Relaxed structures: amorphous SiO2/HfO2 with an oxide layer of 50% Be and 50% Ta

Each slab has the added oxide between SiO2 below and HfO2 above. Learned potentials melted, quenched and relaxed it. DFT then relaxed only its middle, for up to 12 steps.

A slab (Be4Hf24O110Si24Ta4), relaxed in r2SCAN:
166
Lattice="10.5 0 0 0 10.5 0 0 0 29" pbc="T T F"
O 3.506 0.895 5.355
O 6.03 0.002 5.482
O 0.724 1.404 5.506
O 8.492 1.073 5.583
O 3.828 8.836 5.794
Si 4.524 10.298 6.019
Si 2.151 1.126 6.238
Si 7.138 0.727 6.428
Si 9.848 1.529 6.363
O 7.426 4.479 6.412
O 1.508 7.546 6.356
O 4.62 3.964 6.468
O 1.972 4.996 6.564
O 9.909 5.659 6.646
O 9.697 3.078 6.769
Si 2.565 8.672 6.839
O 6.497 2.115 6.999
Si 0.924 6.165 7.03
O 1.912 10.171 6.96
O 2.488 2.455 7.134
Si 6.124 3.7 7.071
Si 3.104 3.962 7.135
Si 8.919 4.444 7.117
O 7.571 10.186 7.612
O 4.598 0.019 7.657
O 9.974 0.565 7.676
O 3.237 8.404 8.313
Si 8.942 10.105 8.494
O 6.092 4.233 8.614
O 3.309 4.565 8.6
O 0.801 6.593 8.599
O 8.658 4.427 8.736
O 9.435 8.549 8.729
Si 4.135 9.627 8.941
Si 7.347 4.043 9.626
Si 10.331 7.499 9.586
O 5.434 9.134 9.788
O 8.711 0.21 9.957
O 3.268 10.478 10.009
O 7.487 2.523 10.144
Si 2.879 4.633 10.14
O 1.426 4.183 10.493
O 3.235 6.178 10.517
O 9.268 6.741 10.525
O 0.782 8.301 10.649
Si 8.689 1.608 10.791
O 10.1 2.294 10.818
O 7.311 5.061 10.883
Be 0.144 3.677 11.129
O 3.987 3.846 11.066
Si 5.729 8.863 11.347
Si 3.265 0.148 11.602
Si 8.667 5.663 11.567
O 5.37 7.339 11.688
Si 3.865 6.755 11.845
O 7.183 9.235 11.876
O 9.744 4.604 11.997
O 3.691 1.556 12.125
Si 1.444 8.602 12.062
O 2.91 7.991 12.234
O 4.645 9.839 12.231
O 1.829 10.184 12.191
O 8.157 1.17 12.278
Si 3.789 3.117 12.47
O 8.092 6.393 12.985
Si 7.673 10.329 13.003
O 3.831 5.879 13.19
O 5.18 3.244 13.363
O 2.504 3.401 13.387
O 0.632 8.037 13.357
O 8.947 9.685 13.834
Be 5.042 10.375 13.753
O 6.474 0.053 14.038
O 3.902 0.15 14.769
Be 2.686 3.514 14.83
Si 5.407 3.882 14.812
Ta 8.158 5.886 14.766
Si 0.561 7.368 14.815
O 1.109 0.448 14.861
O 6.114 5.363 14.876
O 10.097 6.083 14.874
O 8.383 4.082 15.053
Hf 4.006 6.419 15.059
O 8.894 1.421 15.212
O 5.247 7.884 15.345
Ta 9.938 10.37 15.296
O 3.906 4.353 15.361
O 2.056 7.237 15.534
O 10.221 8.4 15.78
O 6.045 2.836 15.867
Ta 2.739 0.711 16.022
O 2.174 2.588 15.983
O 7.833 7.004 16.35
Ta 8.237 2.712 16.402
O 1.935 9.902 17.102
O 3.972 6.513 17.229
Hf 5.857 7.858 17.224
O 9.77 10.251 17.27
O 9.779 2.89 17.419
O 3.987 1.227 17.523
O 7.297 1.452 17.566
O 0.893 5.095 17.604
Hf 9.135 8.18 17.636
O 7.281 4.036 17.692
Hf 2.497 7.987 17.676
O 7.33 9.166 17.711
O 4.285 9.006 17.791
Hf 1.847 3.387 17.891
O 3.869 3.867 17.926
Hf 5.578 2.705 18.003
O 0.562 7.875 18.308
O 1.34 1.704 18.759
O 5.976 6.505 18.791
O 9.036 6.556 18.899
Be 9.525 2.708 18.965
Hf 4.094 5.462 19.142
Hf 0.412 10.498 19.092
Hf 7.521 0.162 19.194
Hf 7.548 5.241 19.228
Hf 4.191 10.454 19.229
Hf 0.587 5.968 19.302
O 2.534 6.799 19.356
O 9.252 1.312 19.505
O 5.706 1.368 19.476
O 9.174 9.279 19.612
O 2.296 9.571 19.631
O 5.718 4.097 19.689
O 9.301 4.065 19.702
O 2.162 4.296 19.716
O 5.808 9.388 19.767
O 0.506 0.058 21.333
O 4.002 0.056 21.337
O 7.505 0.057 21.339
O 0.508 5.307 21.329
O 3.993 5.307 21.329
O 7.497 5.306 21.325
O 0.507 2.78 21.532
O 4.004 2.78 21.53
O 7.509 2.781 21.527
O 0.501 8.032 21.524
O 4 8.031 21.53
O 7.502 8.031 21.521
Hf 2.255 3.898 21.817
Hf 5.754 3.897 21.811
Hf 9.258 3.895 21.814
Hf 2.251 9.148 21.818
Hf 5.752 9.148 21.821
Hf 9.253 9.148 21.817
Hf 0.507 1.309 22.921
Hf 4.006 1.311 22.92
Hf 7.507 1.314 22.92
Hf 0.501 6.562 22.914
Hf 3.998 6.559 22.915
Hf 7.5 6.561 22.91
O 2.253 0.017 23.293
O 5.755 0.018 23.294
O 9.26 0.018 23.291
O 2.257 2.46 23.348
O 5.758 2.46 23.34
O 9.256 2.461 23.347
O 2.251 5.268 23.291
O 5.748 5.267 23.28
O 9.251 5.27 23.281
O 2.247 7.711 23.344
O 5.753 7.708 23.343
O 9.248 7.71 23.341

A slab (Be4Hf24O110Si24Ta4), relaxed in r2SCAN:
166
Lattice="10.5 0 0 0 10.5 0 0 0 28" pbc="T T F"
O 4.682 3.587 5.008
O 3.889 1.062 5.092
O 7.399 4.626 5.12
O 5.248 6.187 5.085
O 4.439 8.883 5.182
O 2.062 2.992 5.444
O 0.279 1.008 5.524
Si 5.783 4.693 5.503
Si 3.622 2.554 5.731
O 9.86 3.636 5.696
O 8.658 9.953 5.781
O 9.553 6.292 5.854
Si 5.192 7.603 5.88
Si 4.602 10.347 5.889
Si 0.587 2.57 6.016
Si 8.778 4.847 6.02
O 6.201 0.14 6.057
O 6.732 8.081 6.157
O 0.325 8.695 6.291
Si 10.162 10.208 6.322
Si 7.301 9.563 6.559
Si 10.303 7.266 6.945
O 5.727 4.439 7.095
O 4.367 7.405 7.25
O 3.867 2.398 7.35
O 4.069 10.345 7.434
O 0.714 2.523 7.632
O 8.222 4.952 7.567
O 1.017 6.368 7.561
O 10.142 0.188 7.876
O 9.318 7.638 8.189
O 7.586 9.566 8.162
Si 6.739 4.906 8.253
Si 4.22 1.172 8.376
Si 10.347 1.604 8.643
Si 4.479 6.776 8.723
O 8.872 2.239 8.755
O 3.242 5.796 8.905
O 5.941 6.106 8.903
Si 1.652 6.083 9.04
O 5.591 1.146 9.227
Si 8.42 8.599 9.157
O 6.811 3.748 9.388
O 3.145 1.419 9.566
O 1.407 7.42 9.88
O 4.625 7.928 9.861
Si 8.022 2.858 9.968
O 1.173 4.861 9.989
O 0.543 1.555 10.077
O 7.359 7.779 10.056
O 1.86 9.831 10.079
O 9.218 9.493 10.263
Si 1.947 0.872 10.488
Si 6.059 0.852 10.756
Si 5.951 8.15 10.796
O 7.491 1.602 10.876
O 8.924 3.8 10.865
Si 1.694 8.531 10.984
O 6.028 9.77 11.049
Si 1.707 4.659 11.537
O 3.095 3.827 11.645
Si 9.499 9.441 11.867
O 5.261 1.55 12.021
O 0.42 8.675 12.011
O 2.193 1.073 12.063
O 2.886 8.37 12.051
O 5.872 7.322 12.18
O 0.581 3.795 12.312
Si 9.517 4.236 12.296
O 1.809 6.05 12.334
O 9.273 5.785 12.47
O 9.547 0.401 12.566
Hf 3.555 2.289 12.745
O 8.42 8.51 12.682
Be 8.631 6.975 13.06
O 7.131 0.052 13.413
O 8.862 3.222 13.401
Be 7.103 9.042 13.507
Ta 2.284 7.402 13.635
Be 5.9 0.963 13.665
Ta 8.51 1.428 13.835
Hf 5.617 6.612 14.085
O 4.536 0.533 14.29
O 3.672 6.315 14.262
O 7.735 6.892 14.3
O 6.706 2.069 14.493
O 3.834 3.113 14.503
O 5.778 8.707 14.455
O 6.351 4.774 14.555
O 0.71 7.46 14.653
O 3.096 8.87 14.655
Si 4.483 9.577 14.989
O 9.374 1.054 15.376
O 9.705 5.399 15.527
Hf 5.439 3.24 15.567
Ta 7.917 5.618 15.797
O 5.978 6.645 16.188
Hf 10.471 7.17 16.478
O 1.217 0.672 16.748
O 4.487 9.77 16.656
O 7.511 4.018 16.839
O 9.33 9.217 16.848
O 4.841 1.886 17.111
O 4.687 4.457 17.075
O 8.453 6.878 17.13
Ta 9.894 0.563 17.289
O 1.462 8.317 17.276
Hf 3.052 0.828 17.37
O 8.13 1.417 17.647
O 1.129 5.76 17.563
O 10.277 2.515 18.026
Hf 5.304 6.21 17.957
Be 6.878 1.122 18.442
O 2.717 2.5 18.433
O 3.8 7.465 18.464
Hf 8.319 3.34 18.565
Hf 1.154 3.955 18.605
O 6.474 7.767 18.648
Hf 8.526 8.46 18.633
Hf 4.94 9.13 18.612
Hf 4.674 3.298 18.703
Hf 1.706 7.292 18.827
O 10.143 7.477 18.986
O 3.263 10.291 19.026
O 6.477 2.425 19.097
O 6.305 4.936 19.13
O 6.555 10.274 19.052
O 9.782 10.277 19.061
O 9.848 4.68 19.183
O 2.99 4.985 19.185
O 1.255 8.929 20.748
O 8.251 8.931 20.749
O 1.246 3.679 20.752
O 4.744 3.678 20.752
O 8.24 3.68 20.755
O 4.756 8.928 20.753
O 1.248 0.958 20.942
O 4.749 0.957 20.949
O 8.248 0.961 20.946
O 1.249 6.207 20.946
O 4.751 6.208 20.948
O 8.25 6.208 20.947
Hf 2.999 5.095 21.233
Hf 6.498 5.093 21.236
Hf 9.998 5.094 21.235
Hf 2.998 10.344 21.232
Hf 6.499 10.344 21.235
Hf 9.998 10.346 21.228
Hf 1.246 2.43 22.335
Hf 4.745 2.432 22.338
Hf 8.245 2.43 22.339
Hf 1.252 7.682 22.334
Hf 4.753 7.681 22.339
Hf 8.252 7.681 22.336
O 2.994 3.729 22.71
O 6.489 3.726 22.713
O 9.991 3.726 22.709
O 3.003 8.98 22.71
O 6.504 8.977 22.711
O 10.001 8.977 22.701
O 2.993 1.286 22.758
O 6.497 1.284 22.763
O 9.998 1.283 22.759
O 3.001 6.538 22.758
O 6.503 6.534 22.764
O 10.002 6.535 22.762

A slab (Be4Hf24O110Si24Ta4), relaxed in r2SCAN:
166
Lattice="10.5 0 0 0 10.5 0 0 0 29" pbc="T T F"
O 6.337 0.711 5.447
O 6.951 3.549 5.377
O 4.456 2.57 5.748
O 8.089 6.135 5.703
O 9.718 8.455 5.76
Si 6.037 2.273 5.889
O 7.079 8.586 5.929
O 1.895 8.942 5.911
O 0.237 0.528 6.054
Si 7.242 4.876 6.35
Si 8.378 7.651 6.295
O 2.039 2.406 6.384
O 3.613 6.975 6.439
Si 0.393 9.435 6.353
O 4.548 9.423 6.419
Si 6.135 9.835 6.369
O 5.799 5.492 6.743
Si 3.227 8.515 6.766
O 9.952 2.892 6.875
Si 0.662 1.818 6.96
Si 3.451 2.865 7.003
O 3.433 4.455 7.286
Si 4.321 5.8 7.309
O 6.229 2.314 7.486
O 8.01 4.345 7.694
O 8.595 7.397 7.882
O 6.647 10.227 7.866
O 0.296 9.447 7.966
Si 8.977 3.139 8.158
O 2.76 8.645 8.34
O 3.767 2.085 8.421
Si 6.831 1.205 8.487
O 0.946 1.65 8.571
O 8.358 1.677 8.589
O 4.397 6.359 8.806
Si 1.286 8.733 9.028
O 0.512 7.299 9.204
Si 9.373 7.136 9.275
O 9.926 3.49 9.4
O 5.943 1.404 9.826
Si 0.757 2.686 9.805
Si 4.338 1.7 9.924
O 9.113 5.663 9.878
O 1.904 3.789 10.1
O 8.541 8.083 10.337
Si 4.54 6.713 10.372
O 3.692 0.322 10.475
O 1.544 9.387 10.473
O 6.118 6.864 10.724
O 3.87 8.131 10.775
O 4.058 2.859 11.037
O 3.813 5.484 11.13
Si 3.046 9.489 11.105
O 0.498 1.879 11.191
Si 2.995 4.092 11.297
Si 9.487 5.342 11.444
Si 7.495 7.383 11.377
O 0.38 5.982 11.802
O 9.373 3.807 12.024
O 8.241 6.149 12.152
Si 10.065 2.394 12.403
O 7.253 8.455 12.587
O 2.27 4.203 12.749
O 2.943 9.57 12.735
O 8.939 1.303 12.755
Be 1.18 5.789 13.066
O 2.194 6.913 13.49
O 0.485 2.466 13.777
O 4.813 7.483 13.78
Be 1.364 3.806 13.976
O 6.822 1.044 14.104
Ta 3.113 8.283 14.132
Si 8.439 0.933 14.236
O 0.361 5.022 14.306
Ta 7.972 8.179 14.315
O 7.339 6.196 14.578
O 8.748 9.892 14.601
O 9.603 7.45 14.679
O 4.554 2.135 14.841
Si 5.578 0.878 15.116
O 4.681 10.044 15.169
Hf 9.206 5.559 15.313
Hf 5.469 6.554 15.349
O 9.308 1.711 15.386
O 4.144 5.045 15.402
O 1.85 3.228 15.456
O 1.698 8.6 15.506
Si 0.447 2.087 15.557
O 1.329 0.713 15.717
O 8.066 4.063 15.909
O 6.829 8.206 15.859
Be 0.89 9.782 15.937
Ta 3.758 3.351 15.985
O 3.942 7.773 16.192
O 6.306 1.1 16.549
Be 4.512 9.281 16.537
O 0.304 2.3 17.319
O 5.288 3.436 17.303
O 8.621 6.24 17.262
O 0.895 6.31 17.41
O 5.965 6.14 17.492
Hf 2.027 7.903 17.51
O 0.621 9.567 17.5
O 3.222 9.825 17.514
O 3.031 2.552 17.597
Hf 7.291 4.374 17.663
O 5.727 9.405 17.717
O 8.348 9.611 17.669
Hf 1.953 0.9 17.937
Hf 7.309 7.823 17.921
O 7.95 2.451 18.049
Ta 7.296 0.673 18.107
Hf 10.18 6.039 19.001
O 3.547 7.701 18.952
Hf 9.831 2.687 19.119
O 8.791 4.481 19.056
Hf 4.432 2.89 19.157
Hf 4.746 6.073 19.217
Hf 9.902 9.493 19.166
Hf 4.462 9.626 19.223
O 3.48 4.579 19.279
O 8.849 7.746 19.293
O 3.509 0.941 19.406
O 8.827 0.747 19.45
O 6.052 0.773 19.537
O 0.904 7.92 19.512
O 0.819 0.836 19.567
O 0.671 4.279 19.603
O 6.058 4.33 19.581
O 6.11 7.766 19.623
O 4.935 2.589 21.243
O 10.186 2.589 21.236
O 4.935 6.088 21.243
O 10.186 6.089 21.237
O 4.936 9.588 21.242
O 10.187 9.588 21.238
O 2.213 2.584 21.438
O 7.461 2.584 21.438
O 2.213 6.084 21.436
O 7.462 6.085 21.437
O 2.215 9.584 21.434
O 7.464 9.583 21.438
Hf 1.102 0.834 21.721
Hf 6.351 0.833 21.727
Hf 1.101 4.334 21.721
Hf 6.35 4.334 21.727
Hf 1.101 7.834 21.72
Hf 6.35 7.834 21.727
Hf 3.686 2.583 22.827
Hf 8.939 2.583 22.822
Hf 3.685 6.083 22.827
Hf 8.938 6.084 22.823
Hf 3.686 9.582 22.825
Hf 8.939 9.582 22.824
O 2.541 0.833 23.249
O 4.982 0.836 23.199
O 7.793 0.833 23.25
O 10.233 0.837 23.194
O 2.541 4.335 23.249
O 4.982 4.336 23.201
O 7.793 4.334 23.249
O 10.233 4.335 23.193
O 2.54 7.833 23.248
O 4.982 7.837 23.2
O 10.234 7.836 23.195
O 7.793 7.833 23.251

A slab (Be4Hf24O110Si24Ta4), relaxed in r2SCAN:
166
Lattice="10.5 0 0 0 10.5 0 0 0 29" pbc="T T F"
O 7.549 8.555 5.335
O 9.002 6.321 5.516
O 10.416 8.448 5.472
O 5.518 10.246 5.679
O 6.22 2.295 5.866
Si 8.935 7.883 5.876
O 3.552 1.296 5.976
O 8.865 1.651 6.059
O 2.024 6.709 6.129
O 2.268 9.375 6.088
O 0.997 1.225 6.205
O 8.237 4.099 6.326
O 0.493 4.634 6.274
Si 5.123 1.172 6.357
Si 1.264 8.144 6.375
Si 6.49 9.203 6.414
Si 9.44 5.14 6.544
Si 2.34 0.419 6.61
Si 7.66 2.62 6.578
Si 10.136 1.412 7.03
Si 1.809 5.321 6.995
O 3.163 4.462 7.297
O 5.609 8.139 7.269
O 8.773 8.165 7.484
O 7.305 10.165 7.462
O 9.89 0.076 7.908
O 0.75 8.021 7.924
O 5.156 1.197 7.994
O 9.471 5.821 8.022
O 10.246 2.674 8.058
O 2.434 0.303 8.22
O 7.465 2.416 8.182
Si 8.641 9.618 8.186
O 1.423 5.681 8.548
O 5.323 3.706 8.695
Si 4.047 4.688 8.689
O 4.529 6.225 8.701
Si 0.167 6.698 8.721
Si 5.025 7.752 8.745
Si 6.013 2.256 8.891
O 3.753 8.69 9.162
Be 2.344 8.811 9.481
Si 10.397 2.575 9.681
Si 2.228 0.626 9.816
O 6.246 7.848 9.79
O 8.451 9.354 9.752
O 1.359 1.967 9.979
O 3.207 4.412 10.04
O 0.011 7.134 10.244
O 10.326 4.051 10.344
O 1.588 9.751 10.33
O 9.356 1.645 10.525
O 6.006 1.902 10.452
O 3.604 0.958 10.577
Si 7.408 8.503 10.668
Si 4.72 1.695 11.45
O 8.221 7.345 11.444
Si 3.186 4.309 11.642
Si 9.796 7.135 11.719
O 6.782 9.514 11.714
Si 0.1 4.228 11.948
O 4.156 3.084 12.062
Si 9.355 1.545 12.166
O 1.69 4.117 12.21
O 3.732 5.676 12.357
O 10.026 5.674 12.383
O 10.354 0.401 12.713
O 5.23 0.789 12.672
O 7.859 1.25 12.682
O 9.856 3.005 12.71
O 10.406 8.276 12.66
Si 6.695 0.133 12.854
Si 0.425 9.583 13.485
O 1.982 9.559 13.723
O 4.416 8.264 13.843
Ta 4.034 6.497 14.042
O 7.494 4.693 14.183
Be 3.427 9.478 14.18
O 6.873 9.928 14.28
O 8.502 7.337 14.774
O 5.471 2.344 14.878
O 5.09 5.35 15.042
O 10.151 9.606 14.995
O 0.288 5.318 15.097
O 2.534 6.686 15.064
O 3.942 0.009 15.2
Hf 8.844 5.566 15.365
Ta 6.395 3.887 15.492
Hf 8.126 9.119 15.487
O 8.127 3.07 15.953
Ta 4.523 1.35 16.258
Be 0.533 9.719 16.36
Ta 1.306 6.126 16.463
O 7.249 5.404 16.75
O 8.052 0.236 16.761
O 2.858 2.013 16.805
O 1.238 8.473 16.913
O 1.981 4.564 17.074
O 5.431 3.189 17.21
O 7.309 8.288 17.197
O 0.189 0.425 17.31
O 10.026 6.363 17.274
Hf 8.955 1.967 17.356
O 5.454 0.289 17.592
O 4.946 6.782 17.986
O 10.433 3.177 18.112
Be 2.169 8.369 18.159
Hf 6.897 6.574 18.253
Hf 2.136 2.983 18.409
O 2.11 6.8 18.456
O 7.819 3.186 18.646
Hf 7.476 9.9 18.581
O 3.263 9.208 18.799
O 9.089 8.75 19.052
O 8.793 0.859 19.167
O 3.761 1.887 19.224
Hf 5.456 3.233 19.197
O 3.528 4.383 19.183
Hf 10.35 7.021 19.218
Hf 0.061 10.432 19.273
Hf 4.506 0.019 19.405
O 8.576 5.878 19.367
Hf 3.866 6.292 19.448
Hf 9.352 4.023 19.58
O 6.129 8.921 19.739
O 1.113 1.598 19.797
O 0.611 5.159 19.85
O 5.975 5.212 19.768
O 0.971 8.662 19.829
O 6.185 1.463 19.873
O 10.134 3.418 21.442
O 10.135 6.91 21.442
O 4.887 10.411 21.45
O 10.138 10.41 21.442
O 4.882 3.414 21.452
O 4.883 6.911 21.451
O 2.162 3.406 21.644
O 7.409 3.41 21.647
O 2.162 6.906 21.646
O 7.411 6.909 21.647
O 2.165 10.407 21.641
O 7.412 10.409 21.642
Hf 1.052 1.655 21.926
Hf 6.299 1.658 21.935
Hf 1.049 5.156 21.929
Hf 6.297 5.16 21.937
Hf 1.052 8.655 21.926
Hf 6.3 8.659 21.935
Hf 3.633 3.405 23.036
Hf 8.887 3.409 23.029
Hf 3.634 6.905 23.036
Hf 8.888 6.907 23.03
Hf 3.634 10.405 23.033
Hf 8.888 10.408 23.027
O 4.93 1.659 23.407
O 10.182 1.661 23.396
O 4.928 5.16 23.41
O 10.181 5.161 23.403
O 4.93 8.658 23.407
O 10.182 8.658 23.398
O 2.488 1.654 23.457
O 7.743 1.658 23.457
O 2.487 5.154 23.459
O 7.74 5.159 23.46
O 2.488 8.657 23.457
O 7.742 8.66 23.458

A slab (Be4Hf24O110Si24Ta4), relaxed in r2SCAN:
166
Lattice="10.5 0 0 0 10.5 0 0 0 29" pbc="T T F"
O 5.884 4.93 5.424
O 6.747 2.186 5.511
O 7.482 9.965 5.577
O 4.007 6.961 5.709
O 6.456 7.503 5.722
O 4.28 2.982 5.873
O 2.08 8.963 5.917
O 2.395 1.121 5.992
O 1.597 6.34 6.046
Si 5.82 3.424 6.08
O 1.711 3.65 6.077
Si 5.43 6.338 6.152
Si 7.099 0.85 6.377
Si 2.645 7.499 6.398
O 8.898 7.745 6.435
Si 7.484 8.54 6.388
Si 2.865 2.581 6.513
O 9.919 5.189 6.496
Si 1.023 4.974 6.688
Si 1.762 10.338 6.747
O 0.201 0.15 7.077
O 5.765 0.5 7.277
Si 9.241 6.435 7.325
O 8.332 1.097 7.397
O 6.34 3.605 7.621
O 5.428 6.012 7.767
O 7.07 8.876 7.936
O 7.943 5.783 8.017
O 2.886 7.628 8.003
O 3.097 2.569 8.113
Si 9.657 0.679 8.207
O 2.472 10.2 8.191
O 1.308 4.886 8.29
Si 6.574 5.019 8.404
O 10.321 6.966 8.447
Si 6.027 9.979 8.527
Si 3.154 8.936 8.925
O 10.076 2.051 9.001
O 4.735 9.194 9.055
Si 0.444 5.739 9.323
O 9.155 10.307 9.465
Si 3.069 2.7 9.713
O 6.614 0.124 9.887
O 9.967 4.546 9.864
O 6.662 4.601 9.952
Si 0.017 3.022 10.212
O 1.578 2.687 10.286
O 3.589 4.157 10.281
Si 8.056 0.57 10.433
O 8 2.219 10.387
O 2.56 8.849 10.44
O 3.934 1.544 10.485
O 1.3 6.369 10.484
Si 7.126 3.45 11.004
O 5.88 2.78 11.697
O 10.179 3.018 11.827
O 0.573 9.966 11.805
O 8.452 0.087 11.911
Si 3.457 4.38 11.893
Si 4.586 1.865 11.982
Si 1.965 9.1 11.951
Si 1.134 6.246 12.084
O 7.939 4.218 12.183
O 4.712 5.362 12.264
O 10.129 5.741 12.431
O 2.152 5.079 12.526
O 3.539 2.95 12.638
Si 9.488 4.244 12.648
O 1.499 7.681 12.638
Si 9.795 10.218 12.757
O 4.985 0.747 13.016
O 2.941 9.736 13.009
O 7.255 6.521 13.344
O 9.424 8.817 13.541
Ta 5.59 5.762 13.846
Be 4.086 10.306 13.753
O 10.039 0.834 13.873
O 9.628 4.092 14.257
O 4.432 7.203 14.333
Ta 8.179 7.76 14.436
O 5.499 4.165 14.765
O 6.796 8.776 15.044
O 4.491 10.024 15.392
Hf 0.245 1.173 15.662
O 1.277 2.884 15.816
O 1.038 5.75 15.912
O 8.784 6.86 15.883
Ta 4.997 8.192 15.869
O 1.354 10.049 15.863
Ta 10.38 4.323 15.993
O 6.059 6.248 15.959
Be 5.773 4.72 16.166
Be 4.667 0.729 16.436
O 9.213 2.371 16.38
O 3.444 7.91 17.003
O 3.408 1.022 17.328
O 5.884 1.248 17.266
O 8.913 4.726 17.319
O 6.235 4.157 17.499
O 5.997 8.076 17.522
O 3.425 4.427 17.566
Hf 7.648 2.448 17.731
Hf 7.675 6.54 17.733
Hf 2.073 9.703 17.662
O 0.817 1.046 17.758
O 0.897 4.313 17.837
Hf 2.118 6.165 17.781
O 0.986 7.927 17.753
Hf 2.272 2.702 17.991
O 8.312 0.592 18.133
O 8.436 8.334 18.068
Be 7.888 9.708 18.857
O 3.822 9.681 19.041
Hf 5.002 0.962 19.12
Hf 4.927 4.45 19.071
O 3.774 6.315 19.139
Hf 4.911 7.993 19.203
Hf 10.011 0.929 19.308
O 3.827 2.658 19.34
O 9.009 2.788 19.254
Hf 10.049 4.516 19.284
O 9.009 6.245 19.324
Hf 10.11 8.044 19.256
O 6.329 6.195 19.434
O 1.074 9.75 19.542
O 6.367 2.609 19.57
O 1.083 6.136 19.594
O 6.396 9.739 19.596
O 1.106 2.681 19.69
O 9.095 9.699 19.931
O 5.232 0.957 21.28
O 10.48 0.96 21.278
O 5.227 4.446 21.282
O 10.476 4.447 21.288
O 5.23 7.947 21.275
O 10.479 7.945 21.277
O 2.505 0.95 21.469
O 7.755 0.953 21.476
O 2.501 4.446 21.482
O 7.752 4.45 21.485
O 2.501 7.943 21.466
O 7.752 7.951 21.473
Hf 1.385 2.697 21.768
Hf 6.637 2.701 21.77
Hf 1.385 6.194 21.767
Hf 6.637 6.199 21.765
Hf 1.389 9.697 21.755
Hf 6.639 9.701 21.763
Hf 3.971 0.946 22.859
Hf 9.224 0.951 22.863
Hf 3.972 4.445 22.865
Hf 9.221 4.449 22.871
Hf 3.97 7.944 22.855
Hf 9.221 7.95 22.86
O 0.013 2.696 23.242
O 5.261 2.699 23.239
O 0.011 6.201 23.239
O 5.261 6.198 23.231
O 0.013 9.701 23.222
O 5.26 9.698 23.227
O 2.821 2.692 23.294
O 8.073 2.699 23.299
O 2.822 6.2 23.291
O 8.071 6.205 23.293
O 2.822 9.695 23.28
O 8.074 9.7 23.291
